Relaxed structures from a DFT study of these cases, among others:
- the reaction Zr(NMe2)* + F* + HNMe2(g) → Zr(NMe2)2* + HF(g) at the added Zr atom (originally bonded to 6 F) on β-ZrF4(100) with one added ZrF4 unit
- the reaction Zr(NMe2)2* + 2 F* → ZrF2(NMe2)2(g) at the added Zr atom (originally bonded to 6 F) on β-ZrF4(100) with one added ZrF4 unit
- the reaction Zr* + 4 F* → ZrF4(g) at the added Zr atom (originally bonded to 6 F) on β-ZrF4(100) with one added ZrF4 unit
- the reaction Zr* + 4 F* + 2 HNMe2(g) → ZrF2(NMe2)2(g) + 2 HF(g) at the added Zr atom (originally bonded to 6 F) on β-ZrF4(100) with one added ZrF4 unit
- the etch reaction ZrF4(s) + 2 HNMe2(g) → ZrF2(NMe2)2(g) + 2 HF(g) of bulk ZrF4 (C2/c)
- the reaction Zr(NMe2)* + F* + Ga(NMe2)3(g) → Zr(NMe2)2* + GaF(NMe2)2(g) at the added Zr atom (originally bonded to 6 F) on β-ZrF4(100) with one added ZrF4 unit
- the reaction Zr* + 4 F* + 2 Ga(NMe2)3(g) → ZrF2(NMe2)2(g) + 2 GaF(NMe2)2(g) at the added Zr atom (originally bonded to 6 F) on β-ZrF4(100) with one added ZrF4 unit
- the added Zr atom (originally bonded to 6 F) carrying 1 NMe2 (the surface has 1 F fewer) on β-ZrF4(100) with one added ZrF4 unit

They can include metastable forms and reference structures, such as a clean host or a free molecule. Learned potentials proposed many of the starting structures, and made any amorphous part.

A slab (C4F130H12N2Zr33), relaxed in r2SCAN+rVV10 with the first 54 atoms held:
181
Lattice="12.5928 0 0 3.1541 12.1914 0 0 0 35" pbc="T T F"
F 8.293 0.229 6.013
F 3.203 1.425 6
F 3.574 6.325 6.014
F 11.076 7.521 6
F 10.513 4.226 6.604
F 6.764 6.041 6.618
F 5.794 10.322 6.604
F 14.638 12.137 6.617
F 1.495 4.386 6.896
F 9.369 10.482 6.896
F 5.878 0.895 7.079
F 13.751 6.991 7.079
F 4.005 3.724 7.285
F 11.879 9.819 7.285
Zr 4.113 1.719 7.613
Zr 2.83 5.574 7.57
Zr 11.987 7.815 7.613
Zr 10.704 11.67 7.57
F 10.845 2.102 8.087
F 6.126 8.197 8.088
F 8.74 5.354 8.188
F 4.021 11.45 8.188
F 11.486 5.972 8.32
F 6.767 12.068 8.32
F 4.787 5.819 8.4
F 12.66 11.915 8.4
Zr 11.532 0.152 8.48
Zr 10.416 4.125 8.471
Zr 6.812 6.248 8.48
Zr 5.697 10.221 8.471
F 7.436 0.999 9.049
F 2.662 2.151 9
F 2.717 7.094 9.049
F 10.536 8.247 9.001
F 0.376 1.393 9.327
F 5.309 2.244 9.284
F 8.855 3.015 9.265
F 12.305 3.808 9.312
F 6.688 4.335 9.289
F 8.249 7.488 9.327
F 13.182 8.34 9.285
F 4.135 9.111 9.265
F 7.586 9.904 9.312
F 14.561 10.431 9.289
F 2.225 4.56 9.396
F 10.1 10.656 9.396
F 10.72 0.757 10.428
Zr 7.088 2.545 10.386
Zr 1.327 2.974 10.4
F 10.132 5.055 10.414
F 6.001 6.853 10.428
Zr 2.369 8.641 10.386
Zr 9.201 9.069 10.4
F 5.413 11.15 10.414
F 14.066 7.05 11.433
F 6.197 0.969 11.452
F 1.841 1.189 11.451
F 8.641 1.631 11.48
F 3.1 3.348 11.471
F 8.036 4.039 11.462
F 13.387 4.638 11.542
F 9.711 7.298 11.456
F 3.916 7.735 11.508
F 10.977 9.447 11.481
F 3.312 10.142 11.478
F 8.683 10.745 11.54
F 12.295 2.448 11.576
F 5.621 3.487 11.55
F 7.559 8.559 11.556
F 13.496 9.568 11.552
Zr 9.383 5.389 12.338
F 7.495 6.181 12.324
Zr 4.669 11.487 12.348
F 12.218 0.089 12.369
Zr 10.607 1.464 12.368
F 10.308 3.486 12.369
Zr 5.891 7.558 12.365
F 5.575 9.582 12.385
F 5.086 5.7 12.787
F 11.387 5.696 12.774
F 6.671 11.783 12.785
F 12.977 11.777 12.755
F 2.685 5.184 13.126
F 10.579 11.302 13.124
F 4.589 1.79 13.18
Zr 4.295 3.811 13.16
Zr 13.397 5.985 13.153
F 12.478 7.888 13.184
Zr 12.168 9.917 13.163
Zr 8.687 12.092 13.171
F 2.207 7.381 13.914
F 1.498 0.637 13.977
F 6.885 1.282 13.984
F 9.288 1.791 13.957
F 2.595 2.839 13.963
F 13.046 4.048 14.04
F 8.646 4.329 13.998
F 9.367 6.737 13.976
F 4.621 7.926 14.031
F 7.115 7.913 14.043
F 10.506 8.957 13.994
F 14.101 9.753 14.05
F 8.371 10.164 14.009
F 11.802 1.838 14.102
F 6.224 3.665 14.054
F 3.948 10.412 14.07
F 4.895 0.198 15.139
Zr 0.978 2.317 15.13
Zr 7.829 2.753 15.128
F 4.112 4.504 15.097
F 12.809 6.272 15.107
Zr 8.854 8.416 15.12
Zr 3.073 8.81 15.1
F 12.028 10.682 15.113
F 9.617 3.114 16.105
F 3.483 6.985 16.145
F 10.568 7.591 16.133
F 8.185 0.927 16.173
F 2.695 1.496 16.163
F 13.95 8.293 16.22
F 7.285 9.253 16.192
F 0.331 0.669 16.286
F 6.072 2.303 16.266
F 1.868 3.883 16.256
F 9.719 9.978 16.275
F 7.485 4.34 16.4
F 8.182 6.915 16.382
F 4.693 9.198 16.408
F 15.154 10.402 16.396
F 12.156 3.022 16.491
Zr 3.354 5.125 17.046
F 5.398 5.485 17.027
Zr 11.196 11.226 17.048
Zr 4.536 1.188 17.064
F 11.431 5.374 17.148
Zr 12.371 7.201 17.052
F 6.725 11.515 17.23
F 13.239 11.857 17.208
F 11.989 9.308 17.348
F 14.08 6.041 17.449
F 9.364 12.172 17.432
F 4.043 3.201 17.462
F 6.119 7.611 17.926
Zr 6.104 9.681 17.876
Zr 15.152 11.816 17.877
Zr 10.685 3.499 17.953
Zr 7.254 5.774 17.951
F 9.17 4.952 18.195
F 4.449 11.055 18.218
F 11.744 1.509 18.483
F 9.299 2.355 18.603
F 7.969 9.547 18.662
F 4.329 1.112 18.93
F 3.557 5.433 18.894
F 12.196 7.245 18.924
F 11.314 11.297 18.919
F 6.594 4.564 19.234
F 8.033 6.981 19.369
F 14.638 10.874 19.424
F 11.605 4.023 19.517
F 5.758 9.368 19.773
H 5.437 7.024 20.661
Zr 7.977 8.725 20.786
H 11.769 9.171 20.875
H 11.136 6.724 21.055
H 10.55 10.376 21.328
F 7.897 10.568 21.33
N 9.871 8.39 21.369
C 10.923 9.375 21.543
H 9.492 6.327 21.582
C 5.697 6.862 21.711
C 10.31 7.042 21.7
H 5.818 5.781 21.857
N 6.902 7.582 22.071
H 4.837 7.19 22.309
H 11.3 9.36 22.574
H 10.654 6.991 22.742
C 7.263 7.384 23.462
H 7.422 6.319 23.684
H 8.183 7.921 23.702
H 6.475 7.75 24.133

A slab (C4F130H12N2Zr33), relaxed in r2SCAN+rVV10 with the first 54 atoms held:
181
Lattice="12.5928 0 0 3.1541 12.1914 0 0 0 35" pbc="T T F"
F 8.293 0.229 6.013
F 3.203 1.425 6
F 3.574 6.325 6.014
F 11.076 7.521 6
F 10.513 4.226 6.604
F 6.764 6.041 6.618
F 5.794 10.322 6.604
F 14.638 12.137 6.617
F 1.495 4.386 6.896
F 9.369 10.482 6.896
F 5.878 0.895 7.079
F 13.751 6.991 7.079
F 4.005 3.724 7.285
F 11.879 9.819 7.285
Zr 4.113 1.719 7.613
Zr 2.83 5.574 7.57
Zr 11.987 7.815 7.613
Zr 10.704 11.67 7.57
F 10.845 2.102 8.087
F 6.126 8.197 8.088
F 8.74 5.354 8.188
F 4.021 11.45 8.188
F 11.486 5.972 8.32
F 6.767 12.068 8.32
F 4.787 5.819 8.4
F 12.66 11.915 8.4
Zr 11.532 0.152 8.48
Zr 10.416 4.125 8.471
Zr 6.812 6.248 8.48
Zr 5.697 10.221 8.471
F 7.436 0.999 9.049
F 2.662 2.151 9
F 2.717 7.094 9.049
F 10.536 8.247 9.001
F 0.376 1.393 9.327
F 5.309 2.244 9.284
F 8.855 3.015 9.265
F 12.305 3.808 9.312
F 6.688 4.335 9.289
F 8.249 7.488 9.327
F 13.182 8.34 9.285
F 4.135 9.111 9.265
F 7.586 9.904 9.312
F 14.561 10.431 9.289
F 2.225 4.56 9.396
F 10.1 10.656 9.396
F 10.72 0.757 10.428
Zr 7.088 2.545 10.386
Zr 1.327 2.974 10.4
F 10.132 5.055 10.414
F 6.001 6.853 10.428
Zr 2.369 8.641 10.386
Zr 9.201 9.069 10.4
F 5.413 11.15 10.414
F 14.054 7.056 11.43
F 11.026 9.435 11.406
F 6.186 0.982 11.453
F 1.844 1.198 11.456
F 8.639 1.621 11.486
F 3.103 3.367 11.488
F 8.04 4.022 11.47
F 9.71 7.302 11.456
F 3.922 7.737 11.508
F 7.548 8.557 11.549
F 3.323 10.138 11.475
F 8.674 10.733 11.541
F 12.289 2.455 11.567
F 5.622 3.499 11.553
F 13.413 4.635 11.559
F 13.518 9.576 11.575
F 12.232 0.097 12.345
Zr 9.382 5.384 12.333
F 7.49 6.166 12.296
Zr 4.673 11.486 12.35
Zr 10.608 1.465 12.366
F 10.303 3.482 12.371
Zr 5.891 7.559 12.368
F 5.586 9.597 12.417
F 5.087 5.704 12.815
F 11.39 5.685 12.771
F 6.68 11.816 12.766
F 13.008 11.781 12.781
F 10.6 11.349 12.969
Zr 12.145 9.925 13.123
F 4.631 1.799 13.203
Zr 4.303 3.811 13.173
F 2.684 5.184 13.215
Zr 13.392 5.995 13.176
F 12.439 7.894 13.199
Zr 8.699 12.093 13.17
F 2.218 7.454 13.828
F 10.405 9.036 13.821
F 9.353 6.717 13.949
F 1.499 0.612 13.988
F 9.287 1.798 13.974
F 2.613 2.805 13.961
F 6.271 3.635 14.048
F 13.044 4.022 14.032
F 8.664 4.327 14.018
F 7.146 7.882 14.018
F 4.641 7.951 14.045
F 8.351 10.218 14.035
F 6.912 1.226 14.064
F 11.797 1.83 14.089
F 13.98 9.767 14.147
F 3.876 10.407 14.067
Zr 0.978 2.311 15.122
F 4.188 4.441 15.128
F 12.874 6.252 15.115
Zr 8.889 8.4 15.089
Zr 3.049 8.797 15.108
F 11.847 10.841 15.074
F 4.905 0.227 15.16
Zr 7.849 2.757 15.152
F 10.758 7.659 15.791
F 9.636 3.127 16.131
F 3.526 6.914 16.066
F 7.246 9.181 16.112
F 2.67 1.445 16.193
F 1.92 3.82 16.225
F 14.028 8.206 16.222
F 0.239 0.681 16.253
F 8.254 0.931 16.259
F 6.112 2.309 16.305
F 9.697 9.963 16.267
F 7.512 4.376 16.447
F 15.038 10.425 16.41
F 12.171 3.059 16.484
F 8.353 6.947 16.463
F 4.615 9.159 16.487
Zr 4.537 1.2 17.045
Zr 3.359 5.116 17.047
Zr 11.172 11.184 17.019
Zr 12.365 7.238 17.144
F 12.143 9.415 17.1
F 5.438 5.497 17.15
F 6.816 11.5 17.21
F 11.494 5.385 17.296
F 14.083 5.926 17.369
F 6.27 0.014 17.492
F 4.059 3.183 17.461
F 13.081 11.773 17.638
Zr 6.127 9.691 17.858
Zr 15.163 11.803 17.886
Zr 10.718 3.477 17.97
Zr 7.333 5.817 17.997
F 6.244 7.62 18.016
F 4.493 11.188 18.056
F 10.615 7.675 18.229
F 9.213 4.927 18.254
F 11.733 1.508 18.443
F 8.059 9.586 18.469
F 9.312 2.353 18.634
F 13.089 7.698 18.839
F 4.329 1.117 18.922
F 3.511 5.37 18.908
F 10.685 10.433 18.885
F 6.717 4.736 19.404
F 8.295 7.067 19.407
F 11.653 3.905 19.562
F 14.896 10.986 19.562
F 5.668 9.573 19.69
Zr 9.609 8.727 19.846
H 8.635 11.557 20.006
H 10.655 6.032 20.159
H 12.253 6.338 20.844
C 11.178 6.46 21.014
C 8.289 11.228 20.984
H 7.195 11.314 21.002
N 10.823 7.86 21.188
N 8.721 9.869 21.263
H 8.693 11.926 21.728
H 10.897 5.874 21.898
H 12.569 8.399 22.221
C 11.48 8.444 22.341
H 11.19 9.488 22.459
C 8.359 9.468 22.61
H 7.271 9.51 22.741
H 8.687 8.448 22.812
H 11.223 7.901 23.261
H 8.809 10.134 23.359

A slab (C4F130H12N2Zr33), relaxed in r2SCAN+rVV10 with the first 54 atoms held:
181
Lattice="12.5928 0 0 3.1541 12.1914 0 0 0 35" pbc="T T F"
F 8.293 0.229 6.013
F 3.203 1.425 6
F 3.574 6.325 6.014
F 11.076 7.521 6
F 10.513 4.226 6.604
F 6.764 6.041 6.618
F 5.794 10.322 6.604
F 14.638 12.137 6.617
F 1.495 4.386 6.896
F 9.369 10.482 6.896
F 5.878 0.895 7.079
F 13.751 6.991 7.079
F 4.005 3.724 7.285
F 11.879 9.819 7.285
Zr 4.113 1.719 7.613
Zr 2.83 5.574 7.57
Zr 11.987 7.815 7.613
Zr 10.704 11.67 7.57
F 10.845 2.102 8.087
F 6.126 8.197 8.088
F 8.74 5.354 8.188
F 4.021 11.45 8.188
F 11.486 5.972 8.32
F 6.767 12.068 8.32
F 4.787 5.819 8.4
F 12.66 11.915 8.4
Zr 11.532 0.152 8.48
Zr 10.416 4.125 8.471
Zr 6.812 6.248 8.48
Zr 5.697 10.221 8.471
F 7.436 0.999 9.049
F 2.662 2.151 9
F 2.717 7.094 9.049
F 10.536 8.247 9.001
F 0.376 1.393 9.327
F 5.309 2.244 9.284
F 8.855 3.015 9.265
F 12.305 3.808 9.312
F 6.688 4.335 9.289
F 8.249 7.488 9.327
F 13.182 8.34 9.285
F 4.135 9.111 9.265
F 7.586 9.904 9.312
F 14.561 10.431 9.289
F 2.225 4.56 9.396
F 10.1 10.656 9.396
F 10.72 0.757 10.428
Zr 7.088 2.545 10.386
Zr 1.327 2.974 10.4
F 10.132 5.055 10.414
F 6.001 6.853 10.428
Zr 2.369 8.641 10.386
Zr 9.201 9.069 10.4
F 5.413 11.15 10.414
F 14.066 7.05 11.433
F 6.198 0.967 11.453
F 1.841 1.189 11.451
F 8.641 1.633 11.48
F 3.099 3.348 11.472
F 5.621 3.488 11.549
F 8.036 4.041 11.461
F 13.387 4.639 11.541
F 9.71 7.298 11.455
F 3.916 7.736 11.508
F 10.976 9.446 11.484
F 3.312 10.142 11.479
F 8.683 10.744 11.541
F 12.295 2.448 11.575
F 7.559 8.558 11.557
F 13.496 9.568 11.553
Zr 9.383 5.39 12.338
F 7.495 6.183 12.328
Zr 4.668 11.487 12.348
F 12.217 0.089 12.371
Zr 10.607 1.465 12.368
F 10.307 3.486 12.368
Zr 5.892 7.558 12.366
F 5.575 9.582 12.385
F 5.086 5.7 12.785
F 11.387 5.696 12.773
F 6.671 11.781 12.786
F 12.976 11.777 12.753
F 2.684 5.182 13.125
F 10.578 11.301 13.124
F 4.59 1.789 13.176
Zr 4.296 3.811 13.16
Zr 13.398 5.985 13.153
F 12.479 7.888 13.184
Zr 12.168 9.917 13.164
Zr 8.687 12.091 13.171
F 2.208 7.381 13.915
F 1.498 0.639 13.975
F 6.885 1.279 13.985
F 9.288 1.79 13.956
F 2.6 2.837 13.969
F 13.048 4.049 14.038
F 8.645 4.329 13.996
F 9.368 6.738 13.976
F 4.621 7.925 14.031
F 7.114 7.917 14.048
F 10.509 8.957 14.001
F 14.102 9.754 14.049
F 8.372 10.164 14.016
F 11.802 1.844 14.098
F 6.224 3.663 14.051
F 3.949 10.413 14.071
F 4.89 0.2 15.138
Zr 0.977 2.318 15.129
Zr 7.828 2.753 15.127
F 4.114 4.507 15.094
F 12.805 6.27 15.107
Zr 8.855 8.413 15.125
Zr 3.075 8.811 15.1
F 12.03 10.687 15.113
F 9.618 3.119 16.102
F 3.482 6.987 16.146
F 10.568 7.59 16.14
F 8.187 0.929 16.174
F 2.683 1.487 16.175
F 13.948 8.292 16.215
F 7.305 9.242 16.219
F 0.308 0.672 16.268
F 6.07 2.3 16.262
F 1.871 3.882 16.253
F 9.723 9.977 16.28
F 7.479 4.337 16.397
F 8.187 6.901 16.382
F 4.697 9.196 16.406
F 15.154 10.396 16.401
F 12.158 3.031 16.49
Zr 3.354 5.124 17.044
F 5.395 5.493 17.023
Zr 11.197 11.228 17.049
Zr 4.534 1.186 17.064
Zr 12.375 7.203 17.05
F 11.434 5.379 17.169
F 6.743 11.508 17.237
F 13.238 11.859 17.211
F 11.992 9.31 17.346
F 14.082 6.04 17.443
F 9.367 12.176 17.433
F 4.043 3.2 17.455
F 6.137 7.608 17.934
Zr 6.095 9.681 17.889
Zr 15.152 11.823 17.873
Zr 10.684 3.495 17.953
Zr 7.249 5.77 17.951
F 9.166 4.938 18.196
F 4.455 11.091 18.191
F 11.757 1.517 18.482
F 9.304 2.334 18.588
F 7.925 9.549 18.741
F 4.334 1.116 18.932
F 3.553 5.417 18.894
F 12.23 7.261 18.925
F 11.314 11.294 18.921
F 6.586 4.532 19.208
F 8.03 6.934 19.401
F 14.654 10.886 19.429
F 11.577 4.019 19.534
F 5.649 9.368 19.751
H 11.607 9.166 20.793
Zr 7.887 8.65 20.861
H 11.231 6.738 20.99
N 9.792 8.237 21.343
H 10.324 10.277 21.298
H 9.627 6.14 21.417
C 10.774 9.301 21.492
F 7.657 10.459 21.457
C 10.356 6.927 21.618
H 7.548 5.608 21.703
H 5.787 5.57 21.801
N 6.643 7.492 21.952
H 4.54 7.681 22.082
C 6.686 6.063 22.191
H 5.443 9.18 22.355
C 5.452 8.101 22.525
H 11.185 9.315 22.51
H 10.664 6.843 22.668
H 6.751 5.843 23.265
H 5.412 7.932 23.608

A slab (C4F130H12N2Zr33), relaxed in r2SCAN+rVV10 with the first 54 atoms held:
181
Lattice="12.5928 0 0 3.1541 12.1914 0 0 0 35" pbc="T T F"
F 8.293 0.229 6.013
F 3.203 1.425 6
F 3.574 6.325 6.014
F 11.076 7.521 6
F 10.513 4.226 6.604
F 6.764 6.041 6.618
F 5.794 10.322 6.604
F 14.638 12.137 6.617
F 1.495 4.386 6.896
F 9.369 10.482 6.896
F 5.878 0.895 7.079
F 13.751 6.991 7.079
F 4.005 3.724 7.285
F 11.879 9.819 7.285
Zr 4.113 1.719 7.613
Zr 2.83 5.574 7.57
Zr 11.987 7.815 7.613
Zr 10.704 11.67 7.57
F 10.845 2.102 8.087
F 6.126 8.197 8.088
F 8.74 5.354 8.188
F 4.021 11.45 8.188
F 11.486 5.972 8.32
F 6.767 12.068 8.32
F 4.787 5.819 8.4
F 12.66 11.915 8.4
Zr 11.532 0.152 8.48
Zr 10.416 4.125 8.471
Zr 6.812 6.248 8.48
Zr 5.697 10.221 8.471
F 7.436 0.999 9.049
F 2.662 2.151 9
F 2.717 7.094 9.049
F 10.536 8.247 9.001
F 0.376 1.393 9.327
F 5.309 2.244 9.284
F 8.855 3.015 9.265
F 12.305 3.808 9.312
F 6.688 4.335 9.289
F 8.249 7.488 9.327
F 13.182 8.34 9.285
F 4.135 9.111 9.265
F 7.586 9.904 9.312
F 14.561 10.431 9.289
F 2.225 4.56 9.396
F 10.1 10.656 9.396
F 10.72 0.757 10.428
Zr 7.088 2.545 10.386
Zr 1.327 2.974 10.4
F 10.132 5.055 10.414
F 6.001 6.853 10.428
Zr 2.369 8.641 10.386
Zr 9.201 9.069 10.4
F 5.413 11.15 10.414
F 14.053 7.056 11.428
F 11.031 9.433 11.396
F 6.189 0.982 11.454
F 1.845 1.197 11.455
F 8.64 1.623 11.487
F 3.098 3.365 11.493
F 8.039 4.025 11.468
F 9.708 7.301 11.457
F 3.922 7.737 11.509
F 7.547 8.556 11.549
F 3.324 10.139 11.472
F 8.672 10.728 11.546
F 12.289 2.455 11.567
F 5.621 3.501 11.552
F 13.41 4.637 11.555
F 13.522 9.574 11.58
F 12.233 0.098 12.345
Zr 9.381 5.383 12.334
F 7.487 6.166 12.303
Zr 4.673 11.487 12.348
Zr 10.608 1.464 12.366
F 10.302 3.481 12.369
Zr 5.891 7.559 12.369
F 5.584 9.598 12.419
F 5.087 5.703 12.818
F 11.389 5.683 12.777
F 6.679 11.815 12.766
F 13.011 11.779 12.781
F 10.602 11.353 12.952
Zr 12.14 9.926 13.119
F 4.633 1.796 13.193
Zr 4.304 3.81 13.174
F 2.683 5.182 13.213
Zr 13.394 5.995 13.171
F 12.436 7.894 13.201
Zr 8.697 12.094 13.173
F 2.221 7.458 13.825
F 10.388 9.039 13.795
F 9.346 6.712 13.949
F 1.5 0.611 13.991
F 9.286 1.793 13.975
F 2.625 2.798 13.978
F 6.268 3.623 14.049
F 13.051 4.015 14.027
F 8.664 4.318 14.016
F 7.147 7.898 14.021
F 4.641 7.952 14.046
F 6.909 1.21 14.083
F 11.796 1.832 14.089
F 8.353 10.232 14.054
F 3.867 10.409 14.064
F 13.969 9.766 14.159
Zr 0.977 2.309 15.124
F 4.185 4.448 15.125
F 12.891 6.246 15.111
Zr 8.894 8.4 15.089
Zr 3.048 8.8 15.109
F 11.829 10.845 15.063
F 4.879 0.239 15.163
Zr 7.852 2.751 15.156
F 10.783 7.662 15.744
F 9.633 3.123 16.145
F 3.532 6.919 16.073
F 7.264 9.191 16.133
F 0.222 0.681 16.245
F 2.656 1.426 16.222
F 1.917 3.819 16.226
F 14.04 8.196 16.229
F 8.263 0.933 16.27
F 6.117 2.306 16.317
F 9.709 9.945 16.28
F 7.509 4.379 16.425
F 15.039 10.424 16.425
F 12.172 3.062 16.488
F 8.357 6.946 16.456
F 4.622 9.177 16.475
Zr 3.35 5.117 17.045
Zr 11.182 11.18 17.021
Zr 4.539 1.201 17.054
F 5.426 5.473 17.142
Zr 12.357 7.241 17.122
F 12.177 9.421 17.077
F 11.471 5.396 17.248
F 6.854 11.485 17.269
F 14.074 5.927 17.372
F 6.276 0.003 17.484
F 4.049 3.18 17.455
F 13.089 11.784 17.646
Zr 6.121 9.677 17.863
Zr 15.168 11.817 17.891
Zr 10.723 3.502 17.975
Zr 7.317 5.811 17.982
F 6.196 7.611 17.978
F 4.498 11.192 18.048
F 9.202 4.931 18.242
F 10.603 7.721 18.158
F 11.759 1.526 18.459
F 8.057 9.499 18.532
F 9.34 2.366 18.667
F 4.368 1.136 18.935
F 3.504 5.364 18.907
F 13.037 7.673 18.851
F 10.727 10.42 18.877
F 6.711 4.714 19.386
F 8.221 7.056 19.374
F 11.653 3.998 19.553
F 14.904 10.997 19.567
F 5.655 9.566 19.692
Zr 9.608 8.679 19.838
H 8.554 11.462 19.929
H 11.724 8.95 20.95
C 8.428 11.237 20.985
N 10.35 7.346 21.103
H 7.365 11.354 21.232
H 9.171 5.649 21.316
H 12.462 7.397 21.271
N 8.895 9.895 21.302
H 10.912 5.362 21.497
C 11.578 7.998 21.507
H 8.987 11.993 21.551
C 10.099 6.064 21.709
H 11.577 8.274 22.569
C 8.816 9.656 22.73
H 10.003 6.153 22.8
H 9.132 8.642 22.968
H 7.785 9.785 23.085
H 9.442 10.365 23.288

A slab (C4F130H12N2Zr33), relaxed in r2SCAN+rVV10 with the first 54 atoms held:
181
Lattice="12.5928 0 0 3.1541 12.1914 0 0 0 35" pbc="T T F"
F 8.293 0.229 6.013
F 3.203 1.425 6
F 3.574 6.325 6.014
F 11.076 7.521 6
F 10.513 4.226 6.604
F 6.764 6.041 6.618
F 5.794 10.322 6.604
F 14.638 12.137 6.617
F 1.495 4.386 6.896
F 9.369 10.482 6.896
F 5.878 0.895 7.079
F 13.751 6.991 7.079
F 4.005 3.724 7.285
F 11.879 9.819 7.285
Zr 4.113 1.719 7.613
Zr 2.83 5.574 7.57
Zr 11.987 7.815 7.613
Zr 10.704 11.67 7.57
F 10.845 2.102 8.087
F 6.126 8.197 8.088
F 8.74 5.354 8.188
F 4.021 11.45 8.188
F 11.486 5.972 8.32
F 6.767 12.068 8.32
F 4.787 5.819 8.4
F 12.66 11.915 8.4
Zr 11.532 0.152 8.48
Zr 10.416 4.125 8.471
Zr 6.812 6.248 8.48
Zr 5.697 10.221 8.471
F 7.436 0.999 9.049
F 2.662 2.151 9
F 2.717 7.094 9.049
F 10.536 8.247 9.001
F 0.376 1.393 9.327
F 5.309 2.244 9.284
F 8.855 3.015 9.265
F 12.305 3.808 9.312
F 6.688 4.335 9.289
F 8.249 7.488 9.327
F 13.182 8.34 9.285
F 4.135 9.111 9.265
F 7.586 9.904 9.312
F 14.561 10.431 9.289
F 2.225 4.56 9.396
F 10.1 10.656 9.396
F 10.72 0.757 10.428
Zr 7.088 2.545 10.386
Zr 1.327 2.974 10.4
F 10.132 5.055 10.414
F 6.001 6.853 10.428
Zr 2.369 8.641 10.386
Zr 9.201 9.069 10.4
F 5.413 11.15 10.414
F 14.071 7.05 11.433
F 6.196 0.968 11.453
F 1.841 1.188 11.451
F 8.64 1.631 11.48
F 3.101 3.347 11.469
F 5.62 3.485 11.549
F 8.035 4.04 11.463
F 13.388 4.638 11.541
F 9.709 7.297 11.453
F 3.917 7.737 11.508
F 10.973 9.446 11.488
F 3.312 10.142 11.477
F 8.682 10.747 11.538
F 12.295 2.449 11.576
F 7.559 8.559 11.556
F 13.496 9.57 11.551
Zr 9.383 5.39 12.338
F 7.495 6.183 12.328
Zr 4.668 11.486 12.348
F 12.216 0.089 12.369
Zr 10.605 1.464 12.368
F 10.306 3.486 12.369
Zr 5.892 7.558 12.366
F 5.575 9.582 12.386
F 5.086 5.7 12.784
F 11.387 5.695 12.768
F 6.671 11.782 12.788
F 12.976 11.777 12.755
F 2.685 5.184 13.122
F 10.579 11.298 13.127
F 4.59 1.789 13.187
Zr 4.295 3.811 13.159
Zr 13.398 5.986 13.152
F 12.481 7.888 13.172
Zr 12.171 9.917 13.167
Zr 8.689 12.089 13.169
F 2.206 7.374 13.928
F 1.494 0.638 13.973
F 6.885 1.278 13.985
F 9.286 1.792 13.957
F 2.592 2.841 13.958
F 6.227 3.666 14.049
F 13.044 4.054 14.041
F 8.649 4.333 14.001
F 9.373 6.743 13.971
F 4.619 7.925 14.032
F 7.112 7.919 14.046
F 10.522 8.955 14.017
F 8.376 10.156 14.007
F 11.8 1.841 14.1
F 14.102 9.748 14.051
F 3.945 10.412 14.07
F 4.898 0.186 15.139
Zr 0.975 2.318 15.126
Zr 7.826 2.757 15.13
F 4.116 4.508 15.093
F 12.787 6.281 15.099
Zr 8.853 8.411 15.125
Zr 3.077 8.81 15.107
F 12.036 10.695 15.117
F 2.691 1.487 16.147
F 9.618 3.111 16.105
F 8.182 0.927 16.18
F 3.492 6.996 16.162
F 10.548 7.592 16.16
F 13.947 8.294 16.218
F 7.313 9.243 16.225
F 0.325 0.67 16.283
F 6.063 2.292 16.253
F 1.872 3.875 16.251
F 9.722 9.993 16.269
F 7.476 4.326 16.411
F 8.165 6.89 16.356
F 4.702 9.219 16.402
F 15.149 10.399 16.405
F 12.156 3.025 16.487
Zr 4.526 1.18 17.048
Zr 3.354 5.121 17.046
Zr 12.371 7.202 17.047
Zr 11.193 11.227 17.048
F 5.39 5.487 17.052
F 11.435 5.375 17.151
F 6.72 11.506 17.208
F 13.232 11.854 17.233
F 11.987 9.31 17.345
F 4.045 3.188 17.446
F 14.079 6.038 17.424
F 9.358 12.181 17.453
F 6.116 7.624 17.918
Zr 6.103 9.68 17.895
Zr 15.155 11.82 17.88
Zr 10.685 3.5 17.952
Zr 7.258 5.783 17.967
F 9.177 4.948 18.194
F 4.453 11.067 18.221
F 11.754 1.513 18.482
F 9.306 2.347 18.606
F 7.979 9.62 18.713
F 4.263 1.097 18.915
F 3.516 5.376 18.902
F 12.235 7.242 18.921
F 11.287 11.276 18.928
F 6.612 4.551 19.234
F 8.046 7.005 19.331
F 14.654 10.901 19.446
F 11.611 4.019 19.515
F 5.738 9.377 19.778
H 9.443 11.607 20.626
H 10.953 6.497 20.84
Zr 8.041 8.827 20.817
H 11.959 8.802 20.855
H 5.001 0.505 21.135
N 9.943 8.317 21.234
H 10.932 10.175 21.281
H 9.281 6.314 21.394
C 8.717 11.802 21.42
C 10.192 6.905 21.512
C 11.123 9.124 21.487
N 7.83 10.669 21.607
F 6.921 7.677 21.859
H 6.097 11.803 22.018
H 9.274 12.03 22.339
H 10.54 6.773 22.544
H 11.439 9.032 22.535
C 6.694 10.991 22.454
H 6.046 10.122 22.582
H 7.023 11.316 23.45
